Relaxed structures: Pnma MoO3(100) on Fm-3m PbSe(110)

6 cells of MoO3(100) on 3 of PbSe(110), with [001] along [1-1-2]; the film is strained by −3.5% and −3.8% in the plane and +4.9% along its normal. The learned potential PET-MAD placed the film on the substrate, for up to three pairs of terminations. DFT then relaxed up to 6 Å on each side of the interface, with the rest of the substrate held and the rest of the film rigid, and the same atoms of each slab alone.

The interface (36 Mo, 108 O, 33 Pb and 33 Se atoms), relaxed in r2SCAN+rVV10:
210
Lattice="4.3452 6.145 0 -8.6904 6.145 0 0 0 60.48" pbc="T T F"
Pb 0.002 0.197 7.804
Se -0.003 2.987 7.766
Pb -4.344 6.342 7.804
Pb 0.002 6.342 7.804
Se -4.348 9.132 7.766
Se -0.003 9.132 7.766
Pb -2.175 3.083 9.709
Pb 2.17 3.083 9.709
Se -6.516 6.138 9.734
Se -2.171 6.138 9.734
Se 2.174 6.138 9.734
Pb -2.175 9.228 9.709
Pb 0.001 0.026 12.117
Se 0.002 3.039 12.118
Pb -4.344 6.171 12.117
Pb 0.001 6.171 12.117
Se -4.343 9.184 12.118
Se 0.002 9.185 12.118
Pb -2.173 3.072 14.199
Pb 2.173 3.073 14.199
Se -6.518 6.145 14.199
Se -2.173 6.145 14.199
Se 2.173 6.145 14.199
Pb -2.173 9.217 14.199
Pb 0 0 16.372
Se -4.345 3.072 16.372
Se 0 3.072 16.372
Pb -4.345 6.145 16.372
Pb 0 6.145 16.372
Se -4.345 9.217 16.372
Pb -2.173 3.072 18.545
Pb 2.173 3.073 18.545
Se -6.518 6.145 18.545
Se -2.173 6.145 18.545
Se 2.173 6.145 18.545
Pb -2.173 9.217 18.545
Pb 0 0 20.717
Se -4.345 3.072 20.717
Se 0 3.072 20.717
Pb -4.345 6.145 20.717
Pb 0 6.145 20.717
Se -4.345 9.217 20.717
Pb -2.173 3.072 22.89
Pb 2.173 3.073 22.89
Se -6.518 6.145 22.89
Se -2.173 6.145 22.89
Se 2.173 6.145 22.89
Pb -2.173 9.217 22.89
Se -4.336 3.091 24.922
Se -4.359 9.235 24.936
Se 0.014 3.088 24.957
Pb -4.335 6.089 25.023
Pb 0.013 6.082 25.03
Pb -4.343 12.244 25.026
Pb -2.177 9.148 27.205
Pb -2.132 3.004 27.307
Se 2.162 6.109 27.327
Se -6.488 6.107 27.356
Se -2.225 6.106 27.352
Pb -6.499 9.166 27.365
Se -0.074 9.165 29.045
Se -4.201 9.258 29.111
Se -0.014 3.067 29.245
Pb -4.339 5.889 29.434
Pb -0.004 5.946 29.387
Pb -4.309 12.156 29.365
O -2.131 6.38 31.546
O -1.478 1.216 31.579
O 1.139 4.907 31.607
O -6.898 5.81 31.555
O -3.997 3.942 31.681
O -5.164 8.433 31.651
O -0.168 3.094 33.136
Mo 0.875 4.558 33.248
Mo -7.105 5.576 33.234
Mo -2.049 6.571 33.238
O -0.787 8.148 33.197
O -3.901 10.326 33.23
Mo -1.342 1.426 33.251
Mo -4.188 3.548 33.307
Mo -4.978 8.584 33.309
O -3.128 5.232 33.738
O 2.013 6.163 33.753
O -5.887 7.086 33.752
O -3.301 7.861 33.838
O 0.259 0.625 33.879
O -2.617 2.669 33.909
O 2.348 3.607 33.946
O -5.676 4.548 33.916
O -0.512 5.657 33.896
O -1.157 1.693 35.783
O -4.197 3.554 35.756
O 0.824 4.511 35.8
O -7.103 5.577 35.791
O -1.917 6.757 35.765
O -4.821 8.81 35.767
O 1.454 2.08 36.144
O -1.66 4.285 36.143
O 3.408 5.302 36.111
O -4.459 6.255 36.098
O 0.714 7.214 36.112
O -2.268 9.323 36.167
Mo 0.353 0.739 36.408
Mo -2.561 2.801 36.404
Mo 2.496 3.823 36.403
Mo -5.466 4.833 36.403
Mo -0.376 5.858 36.405
Mo -3.276 7.913 36.409
O 0.277 0.655 38.071
O -2.62 2.704 38.071
O 2.449 3.728 38.071
O -5.517 4.752 38.071
O -0.447 5.776 38.071
O -3.344 7.825 38.071
O -0.09 3.22 38.746
O -2.986 5.269 38.746
O 2.083 6.293 38.746
O -5.883 7.317 38.746
O -0.814 8.341 38.746
O -3.711 10.39 38.746
Mo -0.046 3.299 40.416
Mo -2.943 5.348 40.416
Mo 2.126 6.372 40.416
Mo -5.84 7.396 40.416
Mo -0.77 8.42 40.416
Mo -3.667 10.469 40.416
O -1.247 1.667 40.703
O -4.144 3.715 40.703
O 0.926 4.739 40.703
O -7.041 5.764 40.703
O -1.971 6.788 40.703
O -4.868 8.836 40.703
O 1.247 2.076 41.038
O -1.65 4.125 41.038
O 3.42 5.149 41.038
O -4.546 6.173 41.038
O 0.523 7.197 41.038
O -2.374 9.246 41.038
O -0.187 3.111 42.908
O -3.084 5.159 42.908
O 1.985 6.183 42.908
O -5.981 7.208 42.908
O -0.911 8.232 42.908
O -3.808 10.28 42.908
O 0.128 0.455 43.239
O -2.769 2.503 43.239
O 2.3 3.527 43.239
O -5.666 4.551 43.239
O -0.597 5.576 43.239
O -3.493 7.624 43.239
Mo 1.112 1.887 43.532
Mo -1.785 3.935 43.532
Mo 3.285 4.959 43.532
Mo -4.682 5.983 43.532
Mo 0.388 7.008 43.532
Mo -2.509 9.056 43.532
O 1.158 1.964 45.203
O -1.739 4.013 45.203
O 3.331 5.037 45.203
O -4.636 6.061 45.203
O 0.434 7.085 45.203
O -2.463 9.133 45.203
O -1.38 1.452 45.891
O -4.276 3.501 45.891
O 0.793 4.525 45.891
O -7.173 5.549 45.891
O -2.104 6.573 45.891
O -5.001 8.621 45.891
Mo -1.431 1.381 47.558
Mo -4.327 3.429 47.558
Mo 0.742 4.454 47.558
Mo -7.224 5.478 47.558
Mo -2.155 6.502 47.558
Mo -5.052 8.55 47.558
O -0.262 3.041 47.865
O -3.159 5.089 47.865
O 1.911 6.113 47.865
O -6.055 7.137 47.865
O -0.986 8.162 47.865
O -3.883 10.21 47.865
O 0.157 0.557 48.184
O -2.74 2.606 48.184
O 2.33 3.63 48.184
O -5.636 4.654 48.184
O -0.567 5.678 48.184
O -3.464 7.727 48.184
O -1.329 1.525 50.183
O -4.226 3.574 50.183
O 0.843 4.598 50.183
O -7.123 5.622 50.183
O -2.053 6.646 50.183
O -4.95 8.694 50.183
O 1.262 2.122 50.502
O -1.635 4.17 50.502
O 3.435 5.194 50.502
O -4.531 6.218 50.502
O 0.538 7.242 50.502
O -2.359 9.291 50.502
Mo 0.262 0.699 50.806
Mo -2.635 2.748 50.806
Mo 2.434 3.772 50.806
Mo -5.532 4.796 50.806
Mo -0.463 5.82 50.806
Mo -3.359 7.868 50.806
O 0.212 0.628 52.468
O -2.684 2.677 52.468
O 2.385 3.701 52.468
O -5.581 4.725 52.468
O -0.512 5.749 52.468
O -3.409 7.798 52.468

The strained slab of Pnma MoO3(100) alone (36 Mo and 108 O atoms), relaxed in r2SCAN+rVV10:
144
Lattice="4.3452 6.145 0 -8.6904 6.145 0 0 0 34.56" pbc="T T F"
O -1.132 1.717 6.87
O -4.286 3.387 6.895
O 1.016 4.739 6.87
O -7.028 5.646 6.878
O -1.952 6.707 6.878
O -4.996 8.534 6.894
Mo -1.078 1.776 8.532
Mo 1.081 4.848 8.53
Mo -7.142 5.487 8.531
Mo -2.079 6.52 8.528
Mo -4.269 3.408 8.559
Mo -5 8.539 8.559
O -3.105 5.097 8.685
O -3.778 10.181 8.721
O 2.039 6.308 8.798
O -0.026 3.159 8.852
O -6.024 7.156 8.949
O -0.901 8.143 8.971
O 0.196 0.518 9.156
O -2.632 2.664 9.166
O 2.448 3.694 9.166
O -5.548 4.674 9.167
O -0.518 5.647 9.161
O -3.395 7.729 9.171
O -1.236 1.551 11.081
O -4.119 3.629 11.081
O 0.941 4.646 11.079
O -7.076 5.592 11.086
O -2.012 6.607 11.089
O -4.848 8.739 11.081
O 1.361 2.129 11.399
O -1.52 4.168 11.42
O 3.505 5.225 11.423
O -4.493 6.265 11.412
O 0.594 7.281 11.402
O -2.234 9.276 11.406
Mo 0.347 0.715 11.706
Mo -2.547 2.768 11.707
Mo 2.517 3.796 11.707
Mo -5.454 4.82 11.706
Mo -0.386 5.843 11.706
Mo -3.272 7.885 11.705
O 0.289 0.639 13.372
O -2.608 2.687 13.372
O 2.462 3.711 13.372
O -5.505 4.735 13.372
O -0.435 5.759 13.372
O -3.332 7.808 13.372
O -0.078 3.204 14.048
O -2.974 5.252 14.048
O 2.095 6.276 14.048
O -5.871 7.3 14.048
O -0.802 8.324 14.048
O -3.699 10.373 14.048
Mo -0.034 3.282 15.718
Mo -2.931 5.331 15.718
Mo 2.139 6.355 15.718
Mo -5.828 7.379 15.718
Mo -0.758 8.403 15.718
Mo -3.655 10.452 15.718
O -1.235 1.65 16.005
O -4.132 3.698 16.005
O 0.938 4.723 16.005
O -7.029 5.747 16.005
O -1.959 6.771 16.005
O -4.856 8.819 16.005
O 1.259 2.06 16.339
O -1.637 4.108 16.339
O 3.432 5.132 16.339
O -4.534 6.156 16.339
O 0.535 7.18 16.339
O -2.362 9.229 16.339
O -0.175 3.094 18.21
O -3.072 5.142 18.21
O 1.998 6.167 18.21
O -5.969 7.191 18.21
O -0.899 8.215 18.21
O -3.796 10.263 18.21
O 0.14 0.438 18.541
O -2.757 2.486 18.541
O 2.312 3.51 18.541
O -5.654 4.535 18.541
O -0.585 5.559 18.541
O -3.481 7.607 18.541
Mo 1.124 1.87 18.834
Mo -1.773 3.918 18.834
Mo 3.297 4.942 18.834
Mo -4.67 5.966 18.834
Mo 0.4 6.991 18.834
Mo -2.497 9.039 18.834
O 1.17 1.947 20.505
O -1.727 3.996 20.505
O 3.343 5.02 20.505
O -4.624 6.044 20.505
O 0.446 7.068 20.505
O -2.451 9.117 20.505
O -1.368 1.435 21.192
O -4.264 3.484 21.192
O 0.805 4.508 21.192
O -7.161 5.532 21.192
O -2.092 6.556 21.192
O -4.988 8.605 21.192
Mo -1.418 1.364 22.86
Mo -4.315 3.413 22.86
Mo 0.754 4.437 22.86
Mo -7.212 5.461 22.86
Mo -2.143 6.485 22.86
Mo -5.039 8.533 22.86
O -0.25 3.024 23.167
O -3.146 5.072 23.167
O 1.923 6.096 23.167
O -6.043 7.12 23.167
O -0.974 8.145 23.167
O -3.871 10.193 23.167
O 0.169 0.54 23.486
O -2.728 2.589 23.486
O 2.342 3.613 23.486
O -5.624 4.637 23.486
O -0.555 5.661 23.486
O -3.452 7.71 23.486
O -1.317 1.508 25.484
O -4.214 3.557 25.484
O 0.856 4.581 25.484
O -7.111 5.605 25.484
O -2.041 6.629 25.484
O -4.938 8.678 25.484
O 1.274 2.105 25.804
O -1.622 4.153 25.804
O 3.447 5.177 25.804
O -4.519 6.202 25.804
O 0.55 7.226 25.804
O -2.347 9.274 25.804
Mo 0.274 0.682 26.108
Mo -2.623 2.731 26.108
Mo 2.446 3.755 26.108
Mo -5.52 4.779 26.108
Mo -0.451 5.803 26.108
Mo -3.347 7.852 26.108
O 0.225 0.612 27.77
O -2.672 2.66 27.77
O 2.397 3.684 27.77
O -5.569 4.708 27.77
O -0.5 5.732 27.77
O -3.396 7.781 27.77
